Relaxed structures from a DFT study of interstitial H near the interface of amorphous HfO2 on amorphous InGaZnO4

They can include metastable forms and reference structures, such as a clean host or a free molecule. Learned potentials proposed many of the starting structures, and made any amorphous part.

A periodic cell (Ga20HHf40In20O160Zn20, charge -1), relaxed in r2SCAN:
261
Lattice="11 0 0 0 11 0 0 0 26.3517" pbc="T T T"
O 7.861 1.04 0.063
O 6.042 8.393 0.118
In 1.719 9.311 0.246
O 5.172 0.084 0.468
O 4.372 5.704 0.455
Ga 0.862 4.348 0.729
O 3.427 8.259 0.686
In 9.509 2.175 0.893
O 10.363 5.599 0.903
Zn 5.222 2.023 1.008
O 0.201 7.965 1.132
O 7.608 9.779 1.547
Zn 6.967 7.497 1.607
O 7.168 5.425 1.709
In 4.83 9.566 1.824
O 0.732 10.299 1.848
In 1.863 1.046 1.913
In 9.683 9.579 1.861
O 0.755 2.858 2.001
O 1.832 5.381 1.992
Zn 7.258 0.605 2.064
O 3.647 2.146 2.201
Ga 8.981 5.516 2.25
In 3.631 6.599 2.232
O 6.632 2.435 2.335
O 8.779 7.463 2.304
Ga 0.639 6.776 2.486
O 9.257 0.85 2.632
O 9.214 3.664 2.655
O 5.353 7.754 2.796
O 3.184 10.44 2.832
Zn 2.925 3.767 2.894
Zn 6.178 4.206 2.929
O 1.966 7.837 3.145
O 5.822 10.876 3.377
O 4.481 4.871 3.459
Ga 1.594 9.626 3.587
Zn 4.195 0.927 3.728
O 10.444 5.937 3.652
In 0.085 3.852 3.808
Zn 8.13 2.451 3.856
O 10.324 9.303 3.925
O 1.214 0.623 4.098
O 7.653 6.009 4.529
In 9.111 7.62 4.518
In 10.177 0.389 4.596
O 1.977 4.005 4.581
In 5.777 7.221 4.776
Ga 6.821 10.407 4.819
O 3.658 6.826 4.926
O 6.723 3.297 4.992
O 7.288 8.684 4.973
O 8.143 0.714 5.202
O 10.165 2.628 5.191
O 3.698 1.735 5.396
O 2.054 9.443 5.447
In 3.633 4.815 5.545
Ga 7.237 4.819 5.874
In 1.995 0.624 6.118
Zn 5.39 2.178 6.061
Ga 2.98 8.003 6.119
O 5.927 0.12 6.274
O 5.622 5.621 6.303
O 9.904 7.524 6.465
O 10.942 10.76 6.488
O 4.744 8.479 6.681
Zn 0.379 8.812 6.758
Ga 10.592 3.04 6.944
Ga 7.704 0.983 7.077
O 0.068 4.76 7.343
O 8.325 4.862 7.356
O 1.796 7.409 7.373
Ga 4.859 10.156 7.443
Ga 9.741 6.072 7.538
O 0.958 1.922 7.623
O 3.274 4.485 7.554
O 6.443 2.267 7.678
Zn 5.548 6.971 7.725
O 3.127 10.732 7.742
O 9.157 2.166 7.779
O 8.455 10.568 7.974
Zn 1.722 5.586 8.073
In 10.36 0.374 8.459
O 7.193 7.251 8.659
O 0.601 9.537 8.786
In 7.75 3.48 8.928
O 5.793 10.447 8.953
Zn 1.959 2.299 9.188
O 4.46 6.474 9.208
In 7.541 9.193 9.207
Ga 4.17 4.545 9.263
O 10.241 6.58 9.273
Ga 2.37 10.014 9.307
Zn 5.428 1.382 9.419
O 3.876 2.678 9.538
Ga 10.88 8.252 9.929
O 6.069 4.528 9.975
O 2.4 5.35 10.059
O 3.626 8.949 10.107
O 1.986 0.46 10.323
O 7.065 2.014 10.301
O 9.961 0.922 10.418
Ga 3.132 7.132 10.493
O 9.275 8.97 10.456
O 8.965 3.97 10.605
In 6.322 6.641 10.568
Ga 9.622 5.682 10.788
O 1.328 7.778 10.935
O 1.305 2.777 10.964
O 6.496 8.785 11.028
O 4.929 0.634 11.208
Ga 4.935 9.798 11.234
In 8.172 0.691 11.395
Zn 0.478 0.463 11.572
In 3.309 1.832 11.575
Ga 1.731 4.424 11.625
O 8.208 6.479 11.626
Zn 6.774 3.434 11.71
O 4.507 6.755 11.809
O 0.009 5.176 11.892
O 3.522 3.937 12.128
In 9.903 3.221 12.439
In 8.853 8.56 12.529
O 10.8 9.832 12.537
H 2.315 9.488 12.56
O 7.945 2.229 12.902
Ga 4.432 5.3 12.895
Ga 1.175 8.404 12.853
O 4.649 9.585 13.031
O 7.856 10.54 13.039
O 6.199 4.627 13.131
O 10.825 1.538 13.199
O 10.561 7.438 13.323
O 2.682 1.027 13.379
O 2.123 6.703 13.466
O 1.238 3.92 13.594
Zn 7.849 5.854 13.669
Zn 5.928 8.523 13.776
O 7.56 7.733 13.908
O 9.454 4.612 13.984
Hf 0.312 5.746 14.125
Zn 3.214 10.241 14.109
Zn 10.341 10.753 14.086
Hf 1.459 2.143 14.472
Hf 7.408 0.973 14.626
O 4.295 5.521 14.741
O 1.816 8.805 14.92
O 5.662 2.267 15.057
Hf 3.038 7.156 15.312
Hf 5.723 4.255 15.374
O 4.804 8.197 15.426
O 8.953 10.906 15.416
O 0.668 0.31 15.55
O 7.392 5.23 15.635
O 8.449 2.386 15.723
O 6.112 10.842 15.783
O 2.891 2.628 15.87
O 0.111 2.797 15.942
O 1.711 5.662 15.868
O 10.262 6.036 15.907
O 3.356 10.74 16.059
Hf 9.217 4.303 16.164
Hf 4.519 1.267 16.509
Hf 9.993 1.186 16.602
Hf 1.319 9.723 16.746
Hf 5.867 9.075 16.884
O 7.524 8.037 16.968
O 2.438 7.83 17.233
O 10.817 8.263 17.194
O 5.436 4.303 17.328
Hf 1.771 3.36 17.49
Hf 0.628 6.417 17.458
O 10.897 4.349 17.662
O 10.439 10.614 17.853
O 8.329 4.645 17.95
O 5.114 7.431 18.002
O 5.83 1.474 18.055
Hf 6.75 6.114 18.166
Hf 9.046 8.755 18.17
O 9.31 1.994 18.326
O 3.466 2.301 18.288
O 2.267 10.269 18.386
O 2.121 5.139 18.594
O 5.077 9.94 18.607
O 7.916 10.385 18.586
O 1.02 1.974 18.657
Hf 5.213 3.231 19.145
Hf 3.53 8.502 19.05
O 8.121 7.185 19.232
Hf 9.816 3.804 19.301
O 10.589 6.128 19.341
Hf 9.647 0.433 19.663
Hf 2.548 0.851 19.693
O 5.837 5.292 19.716
O 1.654 7.779 19.746
Hf 6.29 0.267 19.777
O 9.969 8.936 20.013
O 6.827 2.506 20.174
O 4.541 1.274 20.401
Hf 1.378 5.765 20.396
O 0.486 0.186 20.634
O 8.62 4.788 20.55
O 0.412 4.033 20.74
O 4.249 7.597 20.707
O 2.961 9.932 20.665
O 9.662 2.224 20.781
O 4.159 3.831 20.798
O 8.095 0.175 20.949
Hf 9.257 6.696 20.931
Hf 0.787 9.134 21.076
O 2.253 2.004 21.4
O 5.973 9.925 21.484
Hf 4.669 5.712 21.602
Hf 7.535 3.534 21.742
O 0.151 7.019 21.787
Hf 0.36 2.242 21.881
O 7.893 7.822 21.882
O 2.541 5.921 22.012
Hf 4.111 2.332 22.326
O 6.509 5.196 22.299
Hf 4.167 9.219 22.28
Hf 7.884 9.773 22.41
O 2.068 8.681 22.644
O 10.065 9.549 22.594
O 4.008 0.224 22.858
O 6.15 2.414 22.881
O 8.95 5.637 22.883
O 5.086 7.379 23.125
O 4.146 4.283 23.223
O 8.695 2.897 23.282
O 0.594 0.814 23.466
O 0.388 3.398 23.535
Hf 1.517 6.95 23.469
Hf 7.238 6.715 23.578
O 8.501 0.116 24.024
O 7.254 8.755 24.137
O 3.247 2.124 24.311
Hf 9.674 4.42 24.368
Hf 10.384 10.418 24.39
O 3.951 9.261 24.533
O 6.105 0.298 24.568
Hf 7.291 1.986 24.586
O 0.083 6.016 24.63
O 2.941 6.324 24.722
Hf 4.106 0.241 24.879
O 5.883 5.82 24.904
O 0.591 8.627 24.905
Hf 1.185 2.065 25.013
Hf 3.99 4.341 25.189
O 8.472 6.337 25.283
Hf 4.57 7.404 25.333
O 8.229 3.589 25.644
O 5.558 3.052 25.735
Hf 7.249 10.018 25.8
O 10.773 0.816 25.934
O 10.735 3.348 25.939
Hf 10.136 7.272 25.888
O 9.284 9.255 25.926
O 2.248 3.686 26.026
O 2.361 0.382 26.119
Zn 6.836 4.814 26.267

A periodic cell (Ga20HHf40In20O160Zn20, charge -1), relaxed in r2SCAN:
261
Lattice="11 0 0 0 11 0 0 0 26.3517" pbc="T T T"
O 7.907 1.066 0.029
O 6.087 8.395 0.092
In 1.752 9.308 0.254
O 5.2 0.079 0.439
O 4.401 5.706 0.424
Ga 0.866 4.343 0.711
O 3.475 8.266 0.658
O 10.357 5.576 0.847
In 9.563 2.159 0.919
Zn 5.259 2.024 1.004
O 0.252 7.941 1.114
O 7.633 9.808 1.517
Zn 6.995 7.508 1.608
O 7.195 5.438 1.699
In 4.866 9.582 1.829
O 0.757 10.295 1.829
In 1.886 1.048 1.924
In 9.707 9.58 1.868
O 0.735 2.838 1.959
O 1.854 5.374 1.962
Zn 7.3 0.618 2.094
O 3.668 2.158 2.177
Ga 9.011 5.523 2.235
In 3.673 6.595 2.221
O 6.662 2.439 2.321
O 8.819 7.482 2.262
Ga 0.694 6.783 2.493
O 9.297 0.826 2.627
O 9.238 3.666 2.645
O 5.383 7.766 2.785
O 3.211 10.452 2.816
Zn 2.982 3.778 2.904
Zn 6.233 4.211 2.957
O 2.028 7.845 3.123
O 4.524 4.901 3.437
O 5.853 10.88 3.39
O 10.473 5.946 3.621
Ga 1.625 9.627 3.591
Zn 4.23 0.943 3.721
In 0.118 3.851 3.797
Zn 8.181 2.473 3.889
O 10.376 9.296 3.919
O 1.236 0.626 4.083
O 7.686 6.019 4.505
In 9.146 7.625 4.52
In 10.206 0.381 4.613
O 2.011 4.02 4.569
In 5.801 7.23 4.777
Ga 6.841 10.414 4.849
O 6.761 3.325 4.988
O 3.682 6.822 4.959
O 7.322 8.691 4.962
O 8.169 0.728 5.204
O 10.196 2.643 5.194
O 3.735 1.752 5.383
O 2.085 9.449 5.442
In 3.684 4.799 5.561
Ga 7.288 4.848 5.877
In 2.027 0.646 6.106
Zn 5.415 2.211 6.072
Ga 3.013 8.02 6.138
O 5.978 0.116 6.334
O 5.669 5.639 6.327
O 9.944 7.552 6.471
O 10.976 10.772 6.513
O 4.78 8.488 6.709
Zn 0.406 8.836 6.793
Ga 10.638 3.08 6.945
Ga 7.746 1.015 7.08
O 0.103 4.798 7.389
O 8.36 4.925 7.377
O 1.843 7.474 7.435
Ga 4.891 10.159 7.481
O 0.999 1.95 7.629
O 3.296 4.508 7.594
Ga 9.789 6.123 7.572
O 6.466 2.286 7.691
Zn 5.581 6.989 7.743
O 3.156 10.748 7.723
O 9.194 2.201 7.772
O 8.472 10.614 8.038
Zn 1.76 5.633 8.079
In 10.392 0.436 8.477
O 7.224 7.296 8.707
In 7.796 3.518 8.916
O 0.603 9.574 8.862
O 5.745 10.419 9.075
Zn 2.027 2.29 9.182
Ga 4.207 4.546 9.27
O 4.519 6.469 9.272
O 10.306 6.674 9.322
In 7.597 9.221 9.28
Ga 2.393 10.015 9.264
Zn 5.499 1.407 9.417
O 3.933 2.675 9.571
O 6.084 4.498 10.038
O 3.65 8.921 10.031
O 2.42 5.396 10.124
Ga 10.931 8.33 10.066
O 2.17 0.471 10.326
O 7.148 2.028 10.273
O 10.034 0.965 10.471
O 9.101 3.972 10.539
Ga 3.171 7.15 10.549
In 6.348 6.597 10.553
O 9.309 8.997 10.637
Ga 9.677 5.694 10.765
O 1.319 2.745 10.979
O 1.41 7.9 11.1
O 6.513 8.755 11.14
Ga 4.951 9.852 11.099
In 8.172 0.575 11.306
O 5.123 0.68 11.351
Zn 0.621 0.611 11.546
In 3.414 1.814 11.581
Ga 1.728 4.4 11.623
O 8.212 6.383 11.647
Zn 6.663 3.292 11.71
O 0.04 5.238 11.928
O 4.561 6.748 11.916
O 3.512 3.898 12.141
In 9.821 3.155 12.367
In 8.566 8.414 12.544
O 0.332 9.977 12.605
O 4.269 9.417 12.793
O 7.889 2.129 12.891
Ga 4.451 5.217 12.896
Ga 1.069 8.339 12.966
O 8.128 10.485 13.078
O 6.168 4.493 13.171
O 10.78 1.57 13.251
O 2.691 1.033 13.372
O 2.038 6.693 13.444
O 10.408 7.492 13.433
Zn 5.538 8.196 13.444
O 1.253 3.933 13.616
Zn 7.77 5.715 13.632
O 7.24 7.564 13.871
Zn 10.175 10.724 13.884
O 9.46 4.554 14.012
Hf 0.262 5.707 14.067
Zn 3.315 10.323 14.137
Hf 1.431 2.126 14.451
Hf 7.416 0.945 14.617
O 4.229 5.481 14.742
O 1.882 8.852 14.75
O 5.652 2.248 15.086
Hf 2.999 7.132 15.256
O 4.735 8.183 15.314
Hf 5.68 4.225 15.396
O 8.965 10.872 15.423
O 0.687 0.323 15.554
O 7.384 5.152 15.627
O 8.42 2.336 15.731
O 6.08 10.819 15.719
O 1.529 5.741 15.826
H 9.442 6.903 15.753
O 2.872 2.618 15.873
O 0.09 2.789 15.948
O 10.053 6.173 15.94
O 3.355 10.712 16.057
Hf 9.18 4.178 16.184
Hf 4.514 1.257 16.527
Hf 10.021 1.129 16.574
Hf 5.877 9.018 16.746
Hf 1.366 9.764 16.685
O 7.608 8.109 16.874
O 2.459 7.851 17.148
O 10.836 8.3 17.145
O 5.414 4.276 17.347
Hf 1.752 3.365 17.475
O 10.892 4.439 17.565
Hf 0.691 6.499 17.556
O 8.32 4.618 17.934
O 5.152 7.395 17.905
O 10.473 10.628 17.878
O 5.834 1.46 18.038
Hf 6.748 6.078 18.192
Hf 9.061 8.801 18.166
O 9.358 2.057 18.273
O 3.455 2.28 18.275
O 2.268 10.293 18.345
O 5.133 9.902 18.507
O 2.131 5.156 18.561
O 7.979 10.445 18.592
O 1.005 2.037 18.69
Hf 3.573 8.51 19.008
Hf 5.205 3.203 19.157
O 8.12 7.196 19.179
Hf 9.873 3.862 19.287
O 10.603 6.091 19.333
Hf 9.652 0.522 19.64
O 1.644 7.748 19.622
Hf 2.549 0.856 19.691
O 5.847 5.272 19.721
Hf 6.31 0.252 19.761
O 9.987 8.823 20.002
O 6.838 2.488 20.152
O 4.548 1.267 20.37
Hf 1.426 5.768 20.425
O 8.627 4.806 20.505
O 0.48 0.171 20.598
O 4.256 7.577 20.637
O 2.994 9.916 20.6
O 0.458 4.05 20.729
O 9.672 2.284 20.762
O 4.146 3.828 20.789
O 8.123 0.198 20.944
Hf 9.277 6.72 20.913
Hf 0.782 9.125 21.042
O 2.261 1.989 21.398
O 5.993 9.92 21.427
Hf 4.696 5.708 21.616
Hf 7.578 3.522 21.718
O 0.199 7.011 21.752
O 7.905 7.832 21.848
Hf 0.375 2.26 21.892
O 2.579 5.944 22.021
Hf 4.135 2.331 22.328
O 6.544 5.183 22.282
Hf 4.187 9.221 22.256
Hf 7.915 9.781 22.397
O 2.086 8.697 22.587
O 10.1 9.537 22.555
O 4.039 0.216 22.828
O 6.176 2.421 22.845
O 8.988 5.649 22.836
O 5.106 7.376 23.067
O 4.173 4.285 23.214
O 8.733 2.896 23.261
O 0.604 0.821 23.437
O 0.427 3.414 23.516
Hf 1.539 6.984 23.489
Hf 7.27 6.718 23.554
O 8.536 0.102 23.997
O 7.264 8.763 24.103
O 3.27 2.111 24.282
Hf 9.687 4.441 24.363
Hf 10.41 10.412 24.38
O 6.134 0.315 24.545
O 3.984 9.257 24.486
Hf 7.311 2.013 24.583
O 0.106 6.026 24.607
O 2.969 6.343 24.704
Hf 4.134 0.235 24.867
O 5.911 5.841 24.875
O 0.633 8.621 24.883
Hf 1.208 2.052 25.003
Hf 4.004 4.35 25.186
O 8.505 6.349 25.231
Hf 4.609 7.418 25.325
O 8.215 3.64 25.59
O 5.568 3.055 25.712
Hf 7.278 10.036 25.787
O 10.808 0.789 25.905
O 10.737 3.325 25.904
Hf 10.16 7.275 25.886
O 9.313 9.249 25.898
O 2.254 3.693 25.991
O 2.391 0.381 26.09
Zn 6.832 4.835 26.27

A periodic cell (Ga20HHf40In20O160Zn20, charge -1), relaxed in r2SCAN:
261
Lattice="11 0 0 0 11 0 0 0 26.3517" pbc="T T T"
O 7.861 1.063 0.074
O 6.043 8.404 0.112
In 1.729 9.321 0.232
O 4.374 5.721 0.437
O 5.176 0.095 0.458
Ga 0.857 4.35 0.72
O 3.44 8.278 0.672
In 9.526 2.172 0.911
O 10.349 5.587 0.872
Zn 5.243 2.03 1.019
O 0.229 7.955 1.117
O 7.608 9.79 1.541
Zn 6.99 7.534 1.609
O 7.179 5.447 1.718
In 4.84 9.586 1.828
O 0.751 10.298 1.837
In 1.873 1.052 1.915
In 9.694 9.594 1.862
O 0.743 2.858 1.987
O 1.844 5.386 1.968
Zn 7.283 0.611 2.1
O 3.652 2.161 2.189
In 3.649 6.613 2.22
Ga 8.995 5.524 2.251
O 8.806 7.479 2.289
O 6.628 2.432 2.379
Ga 0.667 6.784 2.483
O 9.289 0.82 2.617
O 9.214 3.663 2.671
O 5.367 7.768 2.786
O 3.197 10.459 2.837
Zn 2.94 3.786 2.876
Zn 6.217 4.224 2.954
O 1.996 7.842 3.134
O 4.504 4.886 3.441
O 5.835 10.877 3.4
O 10.464 5.94 3.631
Ga 1.604 9.628 3.585
Zn 4.224 0.955 3.725
In 0.101 3.852 3.813
Zn 8.128 2.483 3.903
O 10.356 9.31 3.922
O 1.216 0.639 4.087
O 7.694 6.019 4.528
In 9.144 7.63 4.522
In 10.185 0.388 4.613
O 2 4.031 4.563
In 5.807 7.245 4.764
O 3.685 6.837 4.926
Ga 6.825 10.422 4.859
O 6.736 3.349 5.043
O 7.321 8.702 4.956
O 8.145 0.757 5.184
O 10.193 2.632 5.208
O 3.734 1.765 5.389
O 2.05 9.441 5.439
In 3.694 4.818 5.509
Ga 7.282 4.872 5.919
In 2.008 0.661 6.09
Zn 5.402 2.203 6.122
Ga 3.005 8.021 6.111
O 5.961 0.133 6.336
O 5.677 5.705 6.329
O 9.965 7.527 6.455
O 10.976 10.777 6.514
O 4.764 8.534 6.655
Zn 0.396 8.829 6.791
Ga 10.635 3.051 6.96
Ga 7.744 1.019 7.077
O 0.113 4.778 7.318
O 8.348 4.957 7.426
O 1.861 7.431 7.411
O 3.331 4.418 7.502
Ga 4.862 10.179 7.479
O 0.998 1.937 7.635
Ga 9.821 6.109 7.573
O 6.485 2.281 7.719
Zn 5.648 7.105 7.714
O 3.114 10.763 7.691
O 9.19 2.2 7.798
O 8.476 10.564 7.913
Zn 1.787 5.562 7.999
In 10.35 0.395 8.484
O 7.186 7.51 8.768
O 0.564 9.516 8.869
In 7.813 3.514 8.979
O 4.518 6.44 9.13
O 5.666 10.457 9.084
Zn 2.013 2.251 9.197
Ga 4.256 4.492 9.168
Ga 2.349 9.991 9.206
O 10.348 6.615 9.308
Zn 5.519 1.41 9.479
In 7.618 9.403 9.461
O 3.927 2.632 9.557
O 3.662 8.883 9.848
O 6.086 4.535 9.879
O 2.446 5.303 9.981
Ga 10.979 8.235 10.121
Ga 3.195 7.072 10.33
O 2.166 0.4 10.352
O 7.112 2.093 10.365
O 10.074 0.914 10.489
O 9.24 3.929 10.525
In 6.333 6.584 10.492
Ga 9.699 5.68 10.795
O 9.386 8.829 10.758
O 1.294 2.733 10.966
O 1.573 7.856 11.004
Ga 4.821 9.831 11.009
In 8.143 0.455 11.298
O 6.28 8.68 11.322
O 5.069 0.597 11.418
Ga 1.726 4.407 11.542
Zn 0.603 0.419 11.552
In 3.391 1.786 11.592
O 8.164 6.321 11.578
O 4.476 6.67 11.806
Zn 6.736 3.179 11.864
O 0.165 5.419 11.878
O 3.489 3.877 12.096
In 9.956 3.026 12.328
In 8.376 8.399 12.58
O 3.746 9.274 12.666
O 0.547 9.756 12.671
Ga 1.966 8.573 12.774
O 8.06 2.041 12.889
Ga 4.438 5.18 12.86
O 6.145 4.442 13.12
H 10.752 8.245 13.146
O 10.982 1.453 13.233
Zn 5.329 8.062 13.245
O 8.379 10.44 13.211
O 2.892 1.012 13.463
O 1.26 3.938 13.535
O 10.201 7.502 13.46
Zn 7.808 5.675 13.563
O 2.05 6.846 13.556
O 7.042 7.44 13.778
O 9.497 4.539 13.853
Zn 10.404 10.621 13.955
Hf 0.316 5.719 14.052
Zn 3.421 10.347 14.35
Hf 1.579 2.154 14.438
Hf 7.729 0.918 14.699
O 4.276 5.542 14.679
O 2.009 8.936 14.942
O 5.882 2.282 15.102
O 4.721 8.274 15.161
Hf 5.69 4.248 15.365
Hf 3.037 7.145 15.399
O 7.396 5.15 15.535
O 9.309 10.925 15.526
O 0.959 0.362 15.673
O 8.711 2.361 15.758
O 3.078 2.697 15.819
O 10.259 6.013 15.815
O 6.433 10.836 15.763
O 0.34 2.864 15.901
O 1.702 5.591 15.852
Hf 9.196 4.319 16.124
O 3.903 10.664 16.184
Hf 4.696 1.401 16.546
Hf 10.3 1.258 16.701
Hf 5.725 9.165 16.692
Hf 1.199 9.655 16.795
O 7.411 8.125 16.965
O 10.706 8.222 17.148
O 2.306 7.799 17.228
O 5.446 4.307 17.32
Hf 1.849 3.412 17.407
Hf 0.555 6.374 17.418
O 10.864 4.325 17.634
O 4.952 7.417 17.78
O 8.297 4.723 17.89
O 10.499 10.59 17.925
O 5.918 1.506 18.099
Hf 6.685 6.194 18.123
Hf 8.97 8.8 18.15
O 3.518 2.355 18.279
O 2.312 10.254 18.298
O 1.071 1.894 18.415
O 9.361 2.012 18.356
O 2.09 5.178 18.558
O 5.159 9.879 18.612
O 7.966 10.462 18.649
Hf 3.522 8.514 19.016
Hf 5.252 3.283 19.184
O 8.056 7.234 19.203
Hf 9.774 3.853 19.292
O 10.563 6.132 19.304
Hf 2.559 0.864 19.634
Hf 9.598 0.476 19.688
O 5.773 5.39 19.674
O 1.641 7.815 19.747
Hf 6.281 0.231 19.796
O 9.935 8.862 20.012
O 6.857 2.61 20.21
O 4.562 1.297 20.379
Hf 1.357 5.796 20.37
O 8.575 4.854 20.503
O 0.473 0.212 20.589
O 2.966 9.977 20.615
O 0.421 4.029 20.664
O 4.246 7.633 20.666
O 9.64 2.279 20.817
O 4.161 3.861 20.794
Hf 9.236 6.754 20.885
O 8.066 0.217 21.003
Hf 0.749 9.159 21.06
O 2.256 2.018 21.33
O 5.966 9.918 21.489
Hf 4.648 5.752 21.592
Hf 7.586 3.594 21.793
O 0.126 7.011 21.771
Hf 0.37 2.268 21.87
O 7.896 7.836 21.896
O 2.525 5.947 21.984
Hf 4.12 2.355 22.312
O 6.48 5.229 22.274
Hf 4.144 9.244 22.261
Hf 7.874 9.791 22.439
O 2.047 8.703 22.606
O 10.062 9.572 22.572
O 4.009 0.245 22.838
O 6.152 2.465 22.891
O 8.903 5.564 22.858
O 5.06 7.398 23.101
O 4.124 4.306 23.213
O 8.706 2.877 23.337
O 0.594 0.828 23.443
O 0.399 3.419 23.515
Hf 1.505 6.97 23.455
Hf 7.229 6.717 23.567
O 8.5 0.098 24.049
O 7.231 8.757 24.142
O 3.245 2.137 24.286
Hf 9.662 4.434 24.393
Hf 10.39 10.429 24.388
O 3.936 9.283 24.512
O 6.107 0.316 24.559
Hf 7.273 2.02 24.613
O 0.071 6.034 24.605
O 2.932 6.351 24.707
Hf 4.108 0.259 24.868
O 5.874 5.836 24.887
O 0.593 8.637 24.888
Hf 1.187 2.071 24.997
Hf 3.981 4.359 25.178
O 8.479 6.352 25.252
Hf 4.568 7.429 25.32
O 5.545 3.065 25.737
O 8.208 3.627 25.669
Hf 7.251 10.036 25.802
O 10.783 0.81 25.918
O 10.731 3.334 25.927
Hf 10.139 7.284 25.886
O 9.29 9.258 25.927
O 2.24 3.7 26.006
O 2.368 0.401 26.105
Zn 6.813 4.852 26.28
